Relaxed surfaces of TaCu3Se2Te2 (F-43m)

Miller indices refer to the conventional cell with roughly a = 11.5 Å. A slab's termination, or an adsorbate's site, needn't be the most stable one. Unless it was free, the lattice is the bulk crystal's, which may come from another functional.

A (100) slab with O added as an adsorbate (12 Cu, 1 O, 8 Se, 4 Ta and 8 Te atoms), relaxed in r2SCAN+rVV10 with the first 21 atoms held:
33
Lattice="8.1682 0 0 0 8.1682 0 0 0 26.3778" pbc="T T F"
Cu 0 0 6.559
Te 1.954 4.084 7.443
Te 6.214 4.084 7.443
Se 2.019 0 7.694
Se 6.149 0 7.694
Ta 4.084 4.084 8.97
Ta 0 0 9.144
Cu 1.973 2.082 9.055
Cu 6.196 2.082 9.055
Cu 1.973 6.086 9.055
Cu 6.196 6.086 9.055
Te 4.084 1.925 10.533
Se 0 2.005 10.513
Se 0 6.163 10.513
Te 4.084 6.243 10.533
Cu 4.084 4.084 11.92
Cu 0 0 11.958
Te 2.159 0 13.344
Te 6.009 0 13.344
Se 2.079 4.084 13.364
Se 6.089 4.084 13.364
Ta 4.084 4.08 14.73
Cu 1.927 2.1 14.813
Cu 6.242 2.098 14.813
Cu 1.942 6.071 14.826
Cu 6.227 6.073 14.826
Ta 0.002 8.147 15.038
Se 4.085 2.058 16.158
Se 4.085 6.098 16.168
Te -0.001 2.691 16.371
Te 8.167 5.495 16.385
O 0.011 0.053 16.794
Cu 4.088 4.075 17.31

A (100) slab with O added as an adsorbate (12 Cu, 1 O, 8 Se, 4 Ta and 8 Te atoms), relaxed in r2SCAN+rVV10 with the first 21 atoms held:
33
Lattice="8.1682 0 0 0 8.1682 0 0 0 26.3778" pbc="T T F"
Cu 0 0 6.559
Te 1.954 4.084 7.443
Te 6.214 4.084 7.443
Se 2.019 0 7.694
Se 6.149 0 7.694
Ta 4.084 4.084 8.97
Ta 0 0 9.144
Cu 1.973 2.082 9.055
Cu 6.196 2.082 9.055
Cu 1.973 6.086 9.055
Cu 6.196 6.086 9.055
Te 4.084 1.925 10.533
Se 0 2.005 10.513
Se 0 6.163 10.513
Te 4.084 6.243 10.533
Cu 4.084 4.084 11.92
Cu 0 0 11.958
Te 2.159 0 13.344
Te 6.009 0 13.344
Se 2.079 4.084 13.364
Se 6.089 4.084 13.364
Ta 4.084 4.064 14.727
Cu 1.948 2.12 14.783
Cu 6.221 2.119 14.783
Cu 2.005 6.061 14.805
Cu 6.162 6.061 14.805
Ta 0 8.024 15.044
Se 4.085 2.042 16.154
Se 4.084 6.086 16.177
Te 0 2.591 16.335
Te -0.001 5.596 16.321
O 0.003 0.462 16.763
Cu 4.088 4.054 17.308

A (100) slab with O added as an adsorbate (12 Cu, 1 O, 8 Se, 4 Ta and 8 Te atoms), relaxed in r2SCAN+rVV10 with the first 21 atoms held:
33
Lattice="8.1682 0 0 0 8.1682 0 0 0 26.3778" pbc="T T F"
Cu 0 0 6.559
Te 1.954 4.084 7.443
Te 6.214 4.084 7.443
Se 2.019 0 7.694
Se 6.149 0 7.694
Ta 4.084 4.084 8.97
Ta 0 0 9.144
Cu 1.973 2.082 9.055
Cu 6.196 2.082 9.055
Cu 1.973 6.086 9.055
Cu 6.196 6.086 9.055
Te 4.084 1.925 10.533
Se 0 2.005 10.513
Se 0 6.163 10.513
Te 4.084 6.243 10.533
Cu 4.084 4.084 11.92
Cu 0 0 11.958
Te 2.159 0 13.344
Te 6.009 0 13.344
Se 2.079 4.084 13.364
Se 6.089 4.084 13.364
Ta 4.082 4.123 14.742
Cu 2.076 2.096 14.801
Cu 6.026 2.145 14.757
Cu 1.997 6.08 14.811
Cu 6.184 6.072 14.794
Ta 8.129 0.085 15.029
O 7.233 1.371 16.182
Se 4.125 2.111 16.228
Se 4.081 6.152 16.171
Te 8.162 5.995 16.393
Te 0.887 1.977 16.979
Cu 4.079 4.15 17.332

A (100) slab with O added as an adsorbate (12 Cu, 1 O, 8 Se, 4 Ta and 8 Te atoms), relaxed in r2SCAN+rVV10 with the first 21 atoms held:
33
Lattice="8.1682 0 0 0 8.1682 0 0 0 26.3778" pbc="T T F"
Cu 0 0 6.559
Te 1.954 4.084 7.443
Te 6.214 4.084 7.443
Se 2.019 0 7.694
Se 6.149 0 7.694
Ta 4.084 4.084 8.97
Ta 0 0 9.144
Cu 1.973 2.082 9.055
Cu 6.196 2.082 9.055
Cu 1.973 6.086 9.055
Cu 6.196 6.086 9.055
Te 4.084 1.925 10.533
Se 0 2.005 10.513
Se 0 6.163 10.513
Te 4.084 6.243 10.533
Cu 4.084 4.084 11.92
Cu 0 0 11.958
Te 2.159 0 13.344
Te 6.009 0 13.344
Se 2.079 4.084 13.364
Se 6.089 4.084 13.364
Ta 4.084 4.144 14.745
Cu 1.994 2.117 14.822
Cu 6.171 2.117 14.822
Cu 1.984 6.053 14.82
Cu 6.178 6.055 14.818
Ta -0.001 0.016 14.902
Se 4.081 6.331 16.025
Se 4.083 2.039 16.117
Te 8.167 2.137 16.436
Te 8.164 6.053 16.434
Cu 4.086 3.896 17.375
O 4.088 5.671 17.704

A (100) slab with S added as an adsorbate (12 Cu, 1 S, 8 Se, 4 Ta and 8 Te atoms), relaxed in r2SCAN+rVV10 with the first 21 atoms held:
33
Lattice="8.1682 0 0 0 8.1682 0 0 0 26.3778" pbc="T T F"
Cu 0 0 6.559
Te 1.954 4.084 7.443
Te 6.214 4.084 7.443
Se 2.019 0 7.694
Se 6.149 0 7.694
Ta 4.084 4.084 8.97
Ta 0 0 9.144
Cu 1.973 2.082 9.055
Cu 6.196 2.082 9.055
Cu 1.973 6.086 9.055
Cu 6.196 6.086 9.055
Te 4.084 1.925 10.533
Se 0 2.005 10.513
Se 0 6.163 10.513
Te 4.084 6.243 10.533
Cu 4.084 4.084 11.92
Cu 0 0 11.958
Te 2.159 0 13.344
Te 6.009 0 13.344
Se 2.079 4.084 13.364
Se 6.089 4.084 13.364
Cu 1.98 2.117 14.811
Cu 6.187 2.117 14.813
Ta 4.084 4.119 14.766
Cu 1.967 6.046 14.795
Cu 6.196 6.05 14.795
Ta 0 0.003 14.906
Se 4.083 6.31 15.998
Se 4.086 1.984 16.057
Te -0.001 2.12 16.447
Te 8.167 6.033 16.428
Cu 4.123 3.715 17.495
S 4.132 5.695 18.187

A (100) slab with S added as an adsorbate (12 Cu, 1 S, 8 Se, 4 Ta and 8 Te atoms), relaxed in r2SCAN+rVV10 with the first 21 atoms held:
33
Lattice="8.1682 0 0 0 8.1682 0 0 0 26.3778" pbc="T T F"
Cu 0 0 6.559
Te 1.954 4.084 7.443
Te 6.214 4.084 7.443
Se 2.019 0 7.694
Se 6.149 0 7.694
Ta 4.084 4.084 8.97
Ta 0 0 9.144
Cu 1.973 2.082 9.055
Cu 6.196 2.082 9.055
Cu 1.973 6.086 9.055
Cu 6.196 6.086 9.055
Te 4.084 1.925 10.533
Se 0 2.005 10.513
Se 0 6.163 10.513
Te 4.084 6.243 10.533
Cu 4.084 4.084 11.92
Cu 0 0 11.958
Te 2.159 0 13.344
Te 6.009 0 13.344
Se 2.079 4.084 13.364
Se 6.089 4.084 13.364
Cu 6.133 2.1 14.709
Cu 2.16 2.083 14.76
Ta 4.099 4.077 14.773
Ta 8.161 0.073 14.897
Cu 2.07 6.076 14.903
Cu 6.194 6.069 14.879
Se 4.146 2.051 16.123
Te 8.143 2.466 16.197
Se 4.214 5.941 16.33
Te 0.045 6.214 16.505
Cu 5.399 3.931 17.203
S 7.023 2.923 18.291

A (100) slab with S added as an adsorbate (12 Cu, 1 S, 8 Se, 4 Ta and 8 Te atoms), relaxed in r2SCAN+rVV10 with the first 21 atoms held:
33
Lattice="8.1682 0 0 0 8.1682 0 0 0 26.3778" pbc="T T F"
Cu 0 0 6.559
Te 1.954 4.084 7.443
Te 6.214 4.084 7.443
Se 2.019 0 7.694
Se 6.149 0 7.694
Ta 4.084 4.084 8.97
Ta 0 0 9.144
Cu 1.973 2.082 9.055
Cu 6.196 2.082 9.055
Cu 1.973 6.086 9.055
Cu 6.196 6.086 9.055
Te 4.084 1.925 10.533
Se 0 2.005 10.513
Se 0 6.163 10.513
Te 4.084 6.243 10.533
Cu 4.084 4.084 11.92
Cu 0 0 11.958
Te 2.159 0 13.344
Te 6.009 0 13.344
Se 2.079 4.084 13.364
Se 6.089 4.084 13.364
Ta 4.084 4.08 14.73
Cu 2.018 2.11 14.768
Cu 6.149 2.109 14.768
Cu 2.035 6.061 14.796
Cu 6.136 6.063 14.799
Ta 0.001 0.04 15.036
Se 4.083 2.051 16.164
Te 0.002 5.591 16.239
Se 4.084 6.098 16.191
Te 8.167 2.411 16.251
Cu 4.083 4.066 17.315
S 0.016 7.727 17.366

A (100) slab with S added as an adsorbate (12 Cu, 1 S, 8 Se, 4 Ta and 8 Te atoms, net moment 1.8 μB), relaxed in r2SCAN+rVV10 with the first 21 atoms held:
33
Lattice="8.1682 0 0 0 8.1682 0 0 0 26.3778" pbc="T T F"
Cu 0 0 6.559
Te 1.954 4.084 7.443
Te 6.214 4.084 7.443
Se 2.019 0 7.694
Se 6.149 0 7.694
Ta 4.084 4.084 8.97
Ta 0 0 9.144
Cu 1.973 2.082 9.055
Cu 6.196 2.082 9.055
Cu 1.973 6.086 9.055
Cu 6.196 6.086 9.055
Te 4.084 1.925 10.533
Se 0 2.005 10.513
Se 0 6.163 10.513
Te 4.084 6.243 10.533
Cu 4.084 4.084 11.92
Cu 0 0 11.958
Te 2.159 0 13.344
Te 6.009 0 13.344
Se 2.079 4.084 13.364
Se 6.089 4.084 13.364
Ta 4.084 4.084 14.742
Cu 1.996 2.115 14.83
Cu 6.173 2.115 14.829
Cu 1.997 6.053 14.83
Cu 6.172 6.053 14.829
Ta 0 0 14.91
Se 4.086 2.126 16.189
Se 4.086 6.04 16.19
Te 0 2.111 16.456
Te 0 6.056 16.456
Cu 4.121 4.08 17.543
S 4.189 4.088 19.602

A (100) slab (12 Cu, 8 Se, 4 Ta and 8 Te atoms), relaxed in r2SCAN+rVV10 with the first 21 atoms held:
32
Lattice="8.1682 0 0 0 8.1682 0 0 0 26.3778" pbc="T T F"
Cu 0 0 6.559
Te 1.954 4.084 7.443
Te 6.214 4.084 7.443
Se 2.019 0 7.694
Se 6.149 0 7.694
Ta 4.084 4.084 8.97
Ta 0 0 9.144
Cu 1.973 2.082 9.055
Cu 6.196 2.082 9.055
Cu 1.973 6.086 9.055
Cu 6.196 6.086 9.055
Te 4.084 1.925 10.533
Se 0 2.005 10.513
Se 0 6.163 10.513
Te 4.084 6.243 10.533
Cu 4.084 4.084 11.92
Cu 0 0 11.958
Te 2.159 0 13.344
Te 6.009 0 13.344
Se 2.079 4.084 13.364
Se 6.089 4.084 13.364
Ta 4.084 4.084 14.733
Cu 2.003 2.112 14.824
Cu 6.164 2.112 14.823
Cu 2.001 6.058 14.822
Cu 6.165 6.058 14.822
Ta -0.001 -0.001 14.906
Se 4.083 2.065 16.184
Se 4.083 6.104 16.182
Te 8.167 2.129 16.433
Te 8.167 6.038 16.434
Cu 4.081 4.085 17.318
